Relaxed point defects in KCs11Mg2Ge16 (P21)

Each is one defect in a periodic cell, named by the atoms that it adds and removes. Nearby atoms may have rearranged, and its site needn't be the most stable one. Unless it was free, the lattice is the bulk crystal's, which may come from another functional.

Ge in place of one Cs atom (Cs21Ge33K2Mg4, charge +1), loosely relaxed in r2SCAN:
60
Lattice="0.0336 0 13.5712 13.5947 0 0.01 0 13.7101 0" pbc="T T T"
Cs 2.371 6.19 0.038
Cs 11.281 12.98 0.251
Cs 8.932 6.351 0.421
Cs 6.808 11.036 0.622
Ge 7.983 0.723 0.921
Ge 12.565 7.236 0.856
Ge 11.186 9.342 0.959
Ge 9.537 2.684 1.09
K 12.757 3.728 1.262
Ge 13.355 9.359 2.262
Ge 7.47 2.743 2.519
Cs 3.608 2.336 2.599
Cs 3.59 9.295 2.586
Ge 11.245 7.954 3.043
Ge 9.509 1.141 3.075
Mg 6.96 0.126 3.45
Mg 0.11 6.83 3.385
Ge 2.637 5.793 3.823
Ge 4.442 12.711 3.751
Cs 10.258 11.294 4.054
Ge 0.543 4.217 4.318
Cs 10.182 4.639 4.284
Ge 6.517 11.228 4.399
Cs 0.79 10.151 5.744
Cs 6.188 3.452 5.831
Ge 2.573 4.251 5.796
Ge 4.422 11.234 5.788
Ge 1.08 6.266 5.926
Ge 5.853 13.29 5.948
Cs 2.287 0.592 6.33
Cs 4.583 7.556 6.588
Cs 9.242 0.682 6.88
Cs 11.363 7.464 7.059
Ge 7.919 6.313 7.733
Ge 12.674 13.057 7.714
Cs 13.005 3.363 7.835
Cs 7.537 10.284 7.797
Ge 11.16 11.095 7.774
Ge 9.383 4.282 7.892
Ge 7.265 4.231 9.242
Cs 3.507 4.502 9.324
Ge 13.14 10.912 9.315
Cs 3.551 11.391 9.446
Ge 11.036 12.528 9.814
Ge 9.323 5.741 9.938
Mg 6.771 6.808 10.201
Mg 13.532 13.397 10.211
Ge 2.277 1.21 10.416
Ge 4.191 7.788 10.48
Cs 9.852 2.187 10.995
Cs 10.087 9.146 11.043
Ge 6.212 9.383 11.069
Ge 0.186 2.222 11.577
Ge 3.68 0.369 12.37
Ge 4.102 9.332 12.449
K 0.648 9.875 12.512
Ge 1.217 0.142 12.726
Ge 2.369 2.545 12.68
Cs 6.201 3.456 12.705
Ge 5.673 7.377 12.679

Ge in place of one Cs atom (Cs21Ge33K2Mg4, charge +3), loosely relaxed in r2SCAN:
60
Lattice="0.0336 0 13.5712 13.5947 0 0.01 0 13.7101 0" pbc="T T T"
Cs 9.072 6.102 0.216
Cs 11.509 13.015 0.39
Ge 12.622 7.295 0.73
Ge 8.026 0.586 0.785
Ge 11.187 9.335 0.842
K 12.981 3.505 0.95
Ge 9.604 2.496 0.983
Cs 7.51 10.212 1.048
Ge 13.283 9.313 2.337
Ge 7.423 2.616 2.35
Cs 3.369 2.151 2.606
Cs 3.376 9.111 2.761
Ge 11.114 7.951 2.898
Ge 9.473 1.128 3.047
Mg 6.968 0.071 3.297
Mg 13.589 6.742 3.277
Ge 4.565 12.47 3.5
Ge 2.486 5.565 3.681
Cs 10.136 4.596 4.135
Cs 10.606 11.384 4.086
Ge 0.333 4.111 4.222
Ge 6.707 11.303 4.457
Cs 6.048 3.62 5.63
Ge 2.406 4.177 5.736
Ge 4.38 11.298 5.66
Ge 0.87 6.137 5.796
Ge 5.808 13.332 5.806
Cs 2.208 0.522 6.315
Cs 4.12 7.63 6.7
Cs 11.279 7.598 6.742
Cs 9.031 0.809 6.815
Ge 13.392 11.115 6.951
Ge 7.743 6.375 7.604
Ge 9.269 4.372 7.708
Cs 7.41 10.132 7.765
Ge 11.024 11.16 7.906
Ge 12.526 13.31 7.887
Cs 12.903 3.602 7.965
Ge 7.168 4.29 9.111
Cs 3.523 11.377 9.332
Cs 3.343 4.473 9.367
Ge 13.166 11.126 9.454
Ge 9.27 5.796 9.743
Ge 11.104 12.601 9.918
Mg 6.729 6.843 10.142
Mg 0.158 0.034 10.371
Ge 2.574 1.109 10.543
Ge 4.227 7.923 10.557
Cs 10.05 2.395 10.934
Cs 10.171 9 11.002
Ge 6.329 9.441 11.174
Ge 0.411 2.514 11.33
Ge 2.527 2.483 12.647
Cs 6.116 3.496 12.571
Ge 4.234 9.366 12.597
Ge 5.773 7.374 12.685
Ge 1.254 0.354 12.786
K 0.864 10.215 12.772
Cs 4.789 12.995 13.172
Cs 2.387 6.119 13.398

Ge in place of one Cs atom (Cs21Ge33K2Mg4, charge -1), relaxed in r2SCAN:
60
Lattice="0.0336 0 13.5712 13.5947 0 0.01 0 13.7101 0" pbc="T T T"
Cs 9.077 6.17 0.13
K 1.255 5.298 0.229
Cs 11.567 13.389 0.555
Ge 12.469 7.505 0.92
Ge 7.856 0.422 0.968
Ge 11.06 9.578 1.041
Cs 7.513 10.379 1.011
Ge 9.164 2.556 1.113
Ge 7.003 2.486 2.406
Ge 13.076 9.527 2.533
Cs 3.02 2.194 2.691
Cs 3.211 9.183 2.743
Ge 10.95 8.021 3.024
Ge 9.154 1.118 3.17
Mg 13.487 6.893 3.426
Mg 6.7 13.652 3.479
Ge 2.425 5.733 3.716
Ge 4.202 12.591 3.938
Cs 10.199 4.489 4.065
Cs 10.162 11.403 4.261
Ge 0.304 4.306 4.377
Ge 6.285 11.034 4.428
Ge 2.407 4.284 5.773
Cs 6.012 3.208 5.855
Ge 1.046 6.382 5.894
Cs 0.684 10.198 5.94
Ge 4.27 11.068 5.935
Ge 5.774 13.071 6.039
Cs 4.739 7.315 6.166
Cs 2.356 0.619 6.727
Cs 11.292 7.482 6.931
Cs 9.092 0.591 7.071
Ge 7.95 6.072 7.522
Ge 9.553 4.182 7.792
Ge 12.577 13.08 7.765
Cs 13.048 3.237 7.893
Cs 7.4 10.083 7.863
Ge 11.048 11.09 7.882
Ge 7.428 4.016 9.119
Ge 13.075 11.022 9.373
Cs 2.861 4.827 9.624
Cs 3.279 11.349 9.594
Ge 9.392 5.723 9.763
Ge 4.63 7.979 9.873
Ge 11.022 12.619 9.877
Mg 6.814 6.528 9.954
Mg 13.573 13.614 10.283
Ge 2.46 1.166 10.457
Cs 10.276 9.165 11.017
Cs 10.189 2.297 11.133
Ge 6.258 9.388 11.238
Ge 0.309 2.362 11.515
Ge 2.971 7.832 11.745
Ge 5.392 7.093 12.337
Cs 6.049 3.247 12.485
Ge 1.288 0.171 12.635
Ge 2.534 2.34 12.665
K 0.573 10.146 12.733
Ge 4.478 9.441 13.002
Cs 4.581 12.978 13.564

Ge in place of one Cs atom (Cs21Ge33K2Mg4, charge -3), loosely relaxed in r2SCAN:
60
Lattice="0.0336 0 13.5712 13.5947 0 0.01 0 13.7101 0" pbc="T T T"
Cs 8.914 6.472 0.316
Cs 5.564 11.958 0.309
Cs 11.998 13.328 0.42
Ge 12.646 7.337 0.817
K 12.805 3.765 0.918
Ge 11.271 9.449 0.963
Ge 8.284 0.496 1.115
Ge 9.62 2.607 1.218
Ge 13.378 9.406 2.341
Cs 3.522 2.177 2.372
Ge 7.493 2.594 2.555
Cs 3.607 9.165 2.603
Ge 11.267 7.957 2.989
Ge 9.604 1.176 3.299
Mg 0.189 6.828 3.286
Mg 6.991 0.051 3.546
Ge 2.704 5.731 3.743
Ge 4.388 12.71 3.923
Cs 10.142 11.257 4.012
Ge 0.58 4.2 4.168
Cs 10.368 4.622 4.232
Ge 6.44 11.145 4.429
Ge 2.548 4.204 5.731
Cs 6.14 3.41 5.776
Ge 1.073 6.233 5.811
Cs 0.715 10.225 5.885
Ge 4.4 11.183 5.919
Ge 5.892 13.201 6.045
Cs 4.467 7.483 6.645
Cs 2.359 0.598 6.701
Cs 9.231 0.689 7.016
Cs 11.423 7.491 7.085
Ge 7.876 6.377 7.613
Cs 12.962 3.263 7.726
Ge 12.614 13.086 7.746
Ge 9.412 4.39 7.756
Ge 11.084 11.074 7.803
Cs 7.441 10.264 7.972
Ge 7.313 4.257 9.11
Ge 13.084 11.1 9.373
Cs 3.365 4.324 9.499
Ge 9.325 5.854 9.794
Cs 3.629 11.594 9.761
Ge 10.995 12.669 9.771
Mg 6.744 6.749 10.133
Mg 13.442 0.121 10.39
Ge 4.222 7.806 10.352
Ge 2.254 1.187 10.488
Cs 10.123 2.374 11.006
Ge 0.056 2.767 11.148
Cs 10.111 9.352 11.076
Ge 6.26 9.156 11.412
Ge 3.998 0.94 12.309
Ge 5.469 6.901 12.542
K 0.734 9.993 12.5
Ge 1.922 13.209 12.533
Cs 6.54 3.278 12.619
Ge 4.033 8.954 12.559
Ge 1.611 1.97 13.051
Cs 2.115 5.653 13.132

Ge in place of one Cs atom (Cs21Ge33K2Mg4, charge +2, atomic moments summing to 0.4 μB), loosely relaxed in r2SCAN:
60
Lattice="0.0336 0 13.5712 13.5947 0 0.01 0 13.7101 0" pbc="T T T"
Cs 2.365 6.174 0.033
Cs 11.299 12.968 0.264
Cs 8.952 6.339 0.439
Cs 6.803 11.036 0.636
Ge 7.962 0.739 0.915
Ge 12.575 7.242 0.858
Ge 11.183 9.34 0.976
Ge 9.569 2.661 1.108
K 12.778 3.727 1.254
Ge 13.372 9.352 2.258
Ge 7.453 2.742 2.5
Cs 3.587 2.33 2.594
Cs 3.585 9.26 2.575
Ge 9.506 1.156 3.091
Ge 11.253 7.965 3.057
Mg 6.965 0.136 3.441
Mg 0.113 6.824 3.391
Ge 4.454 12.692 3.72
Ge 2.634 5.767 3.817
Cs 10.301 11.309 4.066
Ge 0.525 4.21 4.326
Cs 10.179 4.657 4.304
Ge 6.552 11.242 4.409
Cs 0.774 10.152 5.749
Ge 4.393 11.251 5.749
Cs 6.181 3.447 5.824
Ge 2.574 4.239 5.79
Ge 1.071 6.245 5.931
Ge 5.88 13.273 5.94
Cs 2.263 0.602 6.305
Cs 4.558 7.559 6.573
Cs 9.259 0.682 6.894
Cs 11.377 7.477 7.075
Ge 7.892 6.308 7.729
Ge 12.673 13.062 7.716
Cs 7.554 10.289 7.807
Ge 11.164 11.099 7.779
Cs 13.002 3.349 7.852
Ge 9.388 4.291 7.919
Ge 7.226 4.245 9.217
Cs 3.469 4.515 9.309
Ge 13.149 10.917 9.313
Cs 3.555 11.425 9.432
Ge 11.041 12.528 9.822
Ge 9.313 5.729 9.948
Mg 6.769 6.797 10.201
Mg 13.532 13.403 10.211
Ge 2.268 1.227 10.407
Ge 4.187 7.81 10.472
Cs 9.83 2.159 11.011
Cs 10.122 9.144 11.053
Ge 6.249 9.365 11.088
Ge 0.182 2.221 11.586
Ge 3.681 0.379 12.345
Ge 4.083 9.325 12.425
K 0.631 9.898 12.505
Ge 1.225 0.142 12.723
Ge 2.371 2.546 12.679
Cs 6.177 3.446 12.694
Ge 5.7 7.398 12.685

Ge in place of one Cs atom (Cs21Ge33K2Mg4, charge -2, atomic moments summing to 0.4 μB), relaxed in r2SCAN:
60
Lattice="0.0336 0 13.5712 13.5947 0 0.01 0 13.7101 0" pbc="T T T"
K 1.37 5.441 0.11
Cs 8.908 6.221 0.181
Cs 11.531 13.33 0.447
Ge 12.389 7.455 0.928
Ge 7.854 0.416 0.964
Cs 7.458 10.295 1.014
Ge 9.186 2.541 1.096
Ge 11.062 9.583 1.063
Ge 7.038 2.488 2.408
Ge 13.093 9.479 2.529
Cs 2.972 2.169 2.651
Cs 3.277 9.136 2.734
Ge 10.932 8.029 3.049
Ge 9.18 1.101 3.153
Mg 13.467 6.855 3.408
Mg 6.707 13.659 3.47
Ge 2.389 5.702 3.696
Ge 4.223 12.605 3.912
Cs 10.171 4.483 4.055
Cs 10.184 11.411 4.282
Ge 0.273 4.265 4.36
Ge 6.299 11.052 4.457
Ge 2.387 4.246 5.744
Cs 6.016 3.242 5.842
Ge 1.013 6.332 5.884
Ge 4.26 11.102 5.933
Cs 0.721 10.109 6.016
Ge 5.767 13.105 6.031
Cs 4.747 7.33 6.084
Cs 2.346 0.605 6.73
Cs 11.23 7.469 6.928
Cs 9.085 0.592 7.093
Ge 7.879 6.09 7.573
Ge 9.497 4.191 7.826
Ge 12.593 13.072 7.774
Cs 13.033 3.267 7.9
Cs 7.334 10.056 7.923
Ge 11.049 11.092 7.921
Ge 7.354 4.068 9.16
Ge 13.086 11.038 9.409
Cs 3.029 4.815 9.525
Ge 4.598 8.117 9.589
Cs 3.352 11.365 9.66
Ge 9.312 5.761 9.787
Ge 11.042 12.652 9.895
Mg 6.718 6.622 10.081
Mg 13.607 13.632 10.292
Ge 2.488 1.174 10.455
Cs 10.266 9.165 11.039
Cs 10.228 2.386 11.125
Ge 6.274 9.262 11.24
Ge 0.345 2.412 11.478
Ge 3.128 7.731 11.615
Cs 6.055 3.319 12.534
Ge 2.566 2.397 12.632
Ge 1.295 0.238 12.654
Ge 5.445 7.109 12.671
K 0.672 9.948 12.7
Ge 4.458 9.408 13.002
Cs 4.582 12.952 13.542

Ge in place of one K atom (Cs22Ge33KMg4, charge +1), relaxed in r2SCAN:
60
Lattice="0.0336 0 13.5712 13.5947 0 0.01 0 13.7101 0" pbc="T T T"
Ge 0.182 2.487 0.12
Cs 2.307 6.104 0.105
Cs 9.265 6.139 0.13
Cs 4.513 12.872 0.092
Cs 11.267 13.094 0.24
Ge 7.771 0.443 0.846
Ge 9.27 2.454 0.921
Ge 12.626 7.384 0.856
Ge 11.217 9.472 0.923
Cs 7.551 10.182 1.126
Ge 7.211 2.55 2.371
Ge 13.282 9.495 2.36
Cs 3.322 2.439 2.748
Cs 3.511 9.251 2.728
Ge 9.275 1.012 2.967
Ge 11.159 8.009 2.96
Mg 6.767 0.026 3.421
Mg 0.074 6.908 3.378
Cs 10.529 4.358 3.777
Ge 2.632 5.908 3.91
Ge 4.233 12.706 3.861
Cs 10.317 11.392 4.137
Ge 0.549 4.347 4.336
Ge 6.341 11.209 4.467
Cs 6.174 3.641 5.673
Cs 0.723 10.248 5.802
Ge 2.516 4.391 5.9
Ge 4.29 11.267 5.911
Ge 1.034 6.418 5.96
Ge 5.734 13.321 5.968
Cs 2.264 0.725 6.504
Cs 4.51 7.641 6.681
Cs 9.093 0.781 6.832
Cs 11.177 7.529 6.783
Cs 12.839 3.554 7.714
Ge 9.246 4.422 7.715
Ge 7.805 6.473 7.723
Ge 12.55 13.215 7.687
Ge 11.144 11.159 7.794
Cs 7.475 10.386 7.88
Ge 7.207 4.347 9.187
Ge 13.105 11.095 9.322
Cs 3.418 4.674 9.4
Cs 3.463 11.334 9.505
Ge 9.324 5.826 9.807
Ge 10.953 12.673 9.784
Mg 6.795 6.92 10.245
Mg 13.427 13.6 10.177
Ge 2.418 1.155 10.548
Ge 4.239 7.919 10.641
Cs 9.967 2.359 10.917
Cs 10.185 9.214 10.974
Ge 0.326 2.515 11.182
Ge 6.278 9.489 11.264
Ge 1.118 0.319 12.634
Ge 2.545 2.51 12.61
Cs 6.194 3.559 12.64
K 0.651 9.928 12.561
Ge 4.2 9.368 12.683
Ge 5.736 7.377 12.777

Ge in place of one K atom (Cs22Ge33KMg4, charge -1, atomic moments summing to 0.7 μB), relaxed in r2SCAN:
60
Lattice="0.0336 0 13.5712 13.5947 0 0.01 0 13.7101 0" pbc="T T T"
Cs 9.311 6.153 0.062
Ge 0.151 2.564 0.201
Cs 11.393 13.311 0.345
Ge 12.631 7.538 0.841
Ge 7.798 0.416 0.882
Ge 11.189 9.601 0.945
Ge 9.157 2.522 0.971
Cs 7.517 10.231 1.06
Ge 7.039 2.516 2.329
Ge 13.234 9.601 2.41
Cs 2.972 2.289 2.682
Cs 3.489 9.217 2.675
Ge 11.123 8.074 2.941
Ge 9.177 1.115 3.04
Mg 6.699 0.009 3.403
Mg 0.057 6.979 3.369
Cs 10.485 4.419 3.785
Ge 2.59 5.904 3.879
Ge 4.221 12.645 3.876
Cs 10.268 11.476 4.149
Ge 0.465 4.428 4.379
Ge 6.351 11.153 4.432
Cs 6.124 3.574 5.65
Cs 0.714 10.328 5.821
Ge 2.47 4.42 5.893
Ge 4.318 11.177 5.904
Ge 1.038 6.486 5.964
Ge 5.765 13.229 5.968
Cs 2.372 0.721 6.667
Cs 4.467 7.569 6.76
Cs 11.215 7.586 6.79
Cs 9.106 0.76 6.949
Ge 9.323 4.426 7.674
Ge 7.836 6.448 7.674
Ge 12.608 13.217 7.69
Cs 12.932 3.49 7.808
Ge 11.103 11.213 7.817
Cs 7.482 10.336 7.866
Ge 7.293 4.316 9.152
Ge 13.135 11.139 9.29
Cs 3.39 4.472 9.463
Cs 3.416 11.259 9.483
Ge 9.375 5.857 9.75
Ge 11.077 12.746 9.812
Mg 6.816 6.862 10.225
Mg 0.07 13.684 10.17
Ge 2.642 0.99 10.464
Ge 4.251 7.819 10.629
Cs 10.232 9.298 10.951
Cs 10.302 2.483 11.051
Ge 0.448 2.558 11.218
Ge 6.28 9.412 11.234
Cs 6.145 3.427 12.532
Ge 2.622 2.45 12.575
K 0.643 10.235 12.629
Ge 1.152 0.369 12.7
Ge 4.197 9.292 12.652
Ge 5.74 7.306 12.775
Cs 4.564 12.947 13.424
Cs 2.162 5.932 13.556

Ge in place of one K atom (Cs22Ge33KMg4, charge -3), loosely relaxed in r2SCAN:
60
Lattice="0.0336 0 13.5712 13.5947 0 0.01 0 13.7101 0" pbc="T T T"
Cs 9.359 6.168 0.04
Ge 0.113 2.662 0.311
Cs 11.345 13.427 0.345
Ge 12.658 7.639 0.837
Ge 7.754 0.457 0.892
Ge 9.073 2.586 1.01
Ge 11.184 9.677 0.977
Cs 7.509 10.321 0.975
Ge 6.945 2.522 2.36
Ge 13.214 9.661 2.461
Cs 2.814 2.186 2.621
Cs 3.481 9.159 2.606
Ge 11.117 8.097 2.938
Ge 9.113 1.149 3.063
Mg 0.047 7.002 3.369
Mg 6.654 13.692 3.376
Cs 10.473 4.433 3.809
Ge 4.23 12.559 3.845
Ge 2.549 5.904 3.875
Cs 10.257 11.517 4.175
Ge 6.377 11.071 4.347
Ge 0.417 4.446 4.401
Cs 6.06 3.434 5.751
Ge 4.357 11.051 5.841
Ge 2.44 4.415 5.887
Cs 0.723 10.312 5.859
Ge 5.796 13.104 5.938
Ge 1.017 6.489 5.982
Cs 2.405 0.661 6.667
Cs 4.428 7.491 6.811
Cs 11.226 7.589 6.807
Cs 9.092 0.706 7.065
Ge 9.366 4.397 7.69
Ge 7.836 6.393 7.654
Ge 12.651 13.16 7.688
Cs 7.471 10.235 7.816
Ge 11.06 11.196 7.844
Cs 13.033 3.341 7.91
Ge 7.342 4.29 9.185
Ge 13.155 11.117 9.278
Cs 3.468 11.271 9.414
Cs 3.307 4.42 9.527
Ge 9.404 5.885 9.727
Ge 11.193 12.775 9.833
Ge 2.818 0.971 10.239
Mg 6.834 6.832 10.234
Mg 0.327 13.697 10.184
Ge 4.284 7.806 10.612
Cs 10.251 9.355 10.96
Cs 10.341 2.484 11.117
Ge 6.316 9.394 11.21
Ge 0.281 2.524 11.346
Ge 2.57 2.405 12.507
Cs 6.035 3.329 12.477
Ge 4.223 9.298 12.612
K 0.633 10.509 12.655
Ge 5.76 7.305 12.781
Ge 1.026 0.454 12.881
Cs 4.503 13.027 13.206
Cs 2.055 5.846 13.472

Ge in place of one K atom (Cs22Ge33KMg4, charge +2, atomic moments summing to 0.4 μB), relaxed in r2SCAN:
60
Lattice="0.0336 0 13.5712 13.5947 0 0.01 0 13.7101 0" pbc="T T T"
Cs 4.52 12.851 0.044
Ge 0.198 2.457 0.13
Cs 2.298 6.086 0.075
Cs 9.278 6.124 0.113
Cs 11.297 13.073 0.253
Ge 7.771 0.447 0.851
Ge 9.281 2.411 0.909
Ge 12.633 7.399 0.852
Ge 11.209 9.455 0.918
Cs 7.544 10.141 1.104
Ge 7.194 2.535 2.39
Ge 13.288 9.499 2.365
Cs 3.308 2.418 2.743
Cs 3.52 9.218 2.708
Ge 9.252 1.079 3.03
Ge 11.175 8.041 2.99
Mg 6.76 0.01 3.421
Mg 0.082 6.92 3.378
Cs 10.517 4.396 3.804
Ge 4.249 12.657 3.82
Ge 2.634 5.874 3.878
Cs 10.322 11.41 4.145
Ge 0.551 4.352 4.306
Ge 6.342 11.197 4.446
Cs 6.168 3.673 5.689
Cs 0.721 10.271 5.809
Ge 2.51 4.413 5.912
Ge 4.284 11.305 5.929
Ge 1.032 6.415 5.955
Ge 5.75 13.309 5.964
Cs 2.247 0.744 6.484
Cs 4.518 7.659 6.686
Cs 11.186 7.543 6.816
Cs 9.096 0.792 6.88
Cs 12.825 3.548 7.727
Ge 9.243 4.435 7.707
Ge 7.813 6.49 7.725
Ge 12.552 13.226 7.69
Ge 11.148 11.169 7.792
Cs 7.497 10.4 7.905
Ge 7.202 4.359 9.182
Ge 13.105 11.102 9.321
Cs 3.407 4.67 9.408
Cs 3.442 11.324 9.517
Ge 9.321 5.82 9.812
Ge 10.956 12.677 9.789
Mg 6.792 6.923 10.248
Mg 13.429 13.606 10.181
Ge 2.417 1.156 10.543
Ge 4.229 7.907 10.642
Cs 9.973 2.364 10.9
Cs 10.182 9.217 10.961
Ge 0.327 2.508 11.195
Ge 6.263 9.483 11.258
K 0.659 9.924 12.528
Ge 1.133 0.301 12.629
Ge 2.552 2.498 12.613
Cs 6.174 3.585 12.624
Ge 4.187 9.354 12.685
Ge 5.731 7.373 12.781

Ge in place of one K atom (Cs22Ge33KMg4, charge -2, atomic moments summing to 0.4 μB), loosely relaxed in r2SCAN:
60
Lattice="0.0336 0 13.5712 13.5947 0 0.01 0 13.7101 0" pbc="T T T"
Cs 9.329 6.159 0.045
Ge 0.195 2.676 0.258
Cs 11.396 13.444 0.358
Ge 12.634 7.6 0.833
Ge 7.781 0.432 0.912
Ge 9.083 2.573 1.026
Ge 11.179 9.656 0.965
Cs 7.51 10.28 1.001
Ge 6.943 2.507 2.347
Ge 13.217 9.63 2.44
Cs 2.905 2.26 2.642
Cs 3.46 9.193 2.621
Ge 11.108 8.093 2.939
Ge 9.111 1.156 3.091
Mg 0.032 6.981 3.365
Mg 6.661 13.696 3.404
Cs 10.432 4.452 3.849
Ge 2.553 5.898 3.872
Ge 4.206 12.602 3.878
Cs 10.263 11.514 4.159
Ge 0.421 4.433 4.38
Ge 6.34 11.092 4.376
Cs 6.088 3.463 5.714
Cs 0.712 10.306 5.831
Ge 2.437 4.403 5.879
Ge 4.321 11.09 5.871
Ge 1.019 6.478 5.973
Ge 5.782 13.13 5.966
Cs 2.411 0.682 6.71
Cs 4.452 7.507 6.753
Cs 11.232 7.588 6.815
Cs 9.083 0.707 7.055
Ge 7.839 6.391 7.647
Ge 9.357 4.391 7.683
Ge 12.637 13.16 7.66
Cs 12.97 3.395 7.85
Cs 7.479 10.241 7.811
Ge 11.073 11.192 7.834
Ge 7.332 4.285 9.169
Ge 13.156 11.114 9.264
Cs 3.392 4.413 9.481
Cs 3.454 11.292 9.454
Ge 9.395 5.867 9.727
Ge 11.158 12.759 9.817
Mg 0.213 13.692 10.13
Mg 6.831 6.835 10.213
Ge 2.728 0.953 10.417
Ge 4.275 7.808 10.587
Cs 10.249 9.328 10.959
Cs 10.328 2.486 11.11
Ge 6.305 9.396 11.203
Ge 0.31 2.478 11.292
Cs 6.088 3.325 12.474
Ge 2.577 2.476 12.562
Ge 4.207 9.288 12.6
Ge 1.096 0.406 12.748
K 0.608 10.429 12.653
Ge 5.748 7.299 12.752
Cs 4.534 13.002 13.349
Cs 2.133 5.926 13.522

Ge in place of one Mg atom (Cs22Ge33K2Mg3, charge +2), relaxed in r2SCAN:
60
Lattice="0.0336 0 13.5712 13.5947 0 0.01 0 13.7101 0" pbc="T T T"
Cs 9.072 6.208 0.16
Cs 11.414 13.093 0.237
Ge 7.964 0.53 0.839
Ge 12.581 7.29 0.793
Ge 11.214 9.401 0.863
Ge 9.416 2.578 0.979
Cs 7.562 10.23 1.005
K 12.736 3.667 1.147
Ge 13.288 9.382 2.295
Ge 7.322 2.601 2.373
Cs 3.402 2.375 2.66
Cs 3.598 9.164 2.668
Ge 11.132 7.957 2.913
Ge 9.413 1.096 3.003
Mg 0.026 6.832 3.334
Mg 6.89 0.036 3.377
Ge 2.542 5.783 3.803
Ge 4.362 12.669 3.76
Cs 10.085 4.582 4.141
Cs 10.318 11.346 4.066
Ge 0.411 4.253 4.33
Ge 6.461 11.178 4.388
Cs 6.105 3.52 5.721
Cs 0.808 10.203 5.709
Ge 2.445 4.29 5.811
Ge 4.389 11.214 5.809
Ge 0.993 6.335 5.884
Ge 5.829 13.269 5.903
Cs 2.362 0.662 6.469
Cs 4.467 7.554 6.638
Cs 9.16 0.758 6.814
Cs 11.221 7.522 6.836
Ge 7.827 6.404 7.663
Ge 9.267 4.349 7.774
Cs 7.517 10.285 7.787
Ge 12.688 13.332 7.794
Cs 12.941 3.524 7.931
Ge 11.313 11.268 7.891
Ge 7.179 4.328 9.174
Ge 13.334 11.178 9.347
Cs 3.357 4.616 9.385
Cs 3.571 11.482 9.492
Ge 9.29 5.809 9.813
Ge 11.145 12.675 9.934
Mg 6.762 6.896 10.182
Ge 13.578 13.651 10.236
Ge 2.272 1.223 10.331
Ge 4.22 7.949 10.552
Cs 9.839 2.28 10.91
Cs 10.226 9.15 10.943
Ge 6.298 9.471 11.185
Ge 13.616 2.246 11.485
Ge 1.226 0.024 12.517
Ge 2.247 2.297 12.583
Cs 6.094 3.505 12.624
Ge 4.213 9.399 12.601
K 0.739 10.006 12.609
Ge 5.704 7.381 12.698
Cs 2.389 6.121 13.524
Cs 4.678 12.944 13.514

Ge in place of one Mg atom (Cs22Ge33K2Mg3, charge -2, atomic moments summing to 0.7 μB), loosely relaxed in r2SCAN:
60
Lattice="0.0336 0 13.5712 13.5947 0 0.01 0 13.7101 0" pbc="T T T"
Cs 11.268 13.029 0.073
Ge 7.878 0.508 0.801
Ge 12.512 7.281 0.822
Ge 9.37 2.535 0.917
K 12.917 3.516 0.903
Ge 11.144 9.385 0.888
Cs 7.42 10.326 1.003
Ge 7.285 2.581 2.328
Ge 13.232 9.381 2.31
Cs 3.363 2.337 2.641
Cs 3.559 9.191 2.719
Ge 9.363 1.051 2.948
Ge 11.083 7.95 2.947
Mg 0.02 6.83 3.321
Mg 6.853 0.018 3.381
Ge 2.59 5.811 3.792
Ge 4.351 12.661 3.829
Cs 10.152 4.533 4.024
Cs 10.347 11.354 4.129
Ge 0.472 4.258 4.255
Ge 6.471 11.181 4.465
Cs 6.197 3.442 5.738
Ge 2.482 4.284 5.781
Cs 0.756 10.179 5.834
Ge 1.013 6.316 5.857
Ge 4.395 11.201 5.878
Ge 5.829 13.263 5.962
Cs 2.412 0.672 6.742
Cs 11.229 7.417 6.844
Cs 9.214 0.591 6.882
Cs 4.524 7.473 6.924
Ge 9.442 4.111 7.484
Ge 7.922 6.244 7.579
Ge 12.677 13.1 7.732
Cs 12.935 3.389 7.789
Ge 11.196 11.069 7.824
Cs 7.473 10.075 7.94
Ge 7.364 4.238 9.077
Ge 13.185 11.057 9.367
Cs 3.501 4.592 9.507
Ge 9.439 5.676 9.572
Cs 3.431 11.37 9.569
Ge 11.076 12.618 9.793
Ge 6.826 6.875 10.229
Mg 13.6 13.684 10.276
Ge 2.474 1.154 10.628
Cs 10.07 2.338 10.805
Ge 4.185 8 10.753
Cs 10.058 9.088 10.864
Ge 0.334 2.586 11.255
Ge 6.131 9.564 11.322
Cs 6.126 3.717 12.492
K 0.669 10.27 12.645
Ge 2.429 2.621 12.657
Ge 1.05 0.517 12.783
Ge 3.979 9.623 12.807
Ge 5.607 7.577 12.852
Cs 4.516 13.095 13.399
Cs 9.047 6.232 13.477
Cs 2.345 6.288 13.49
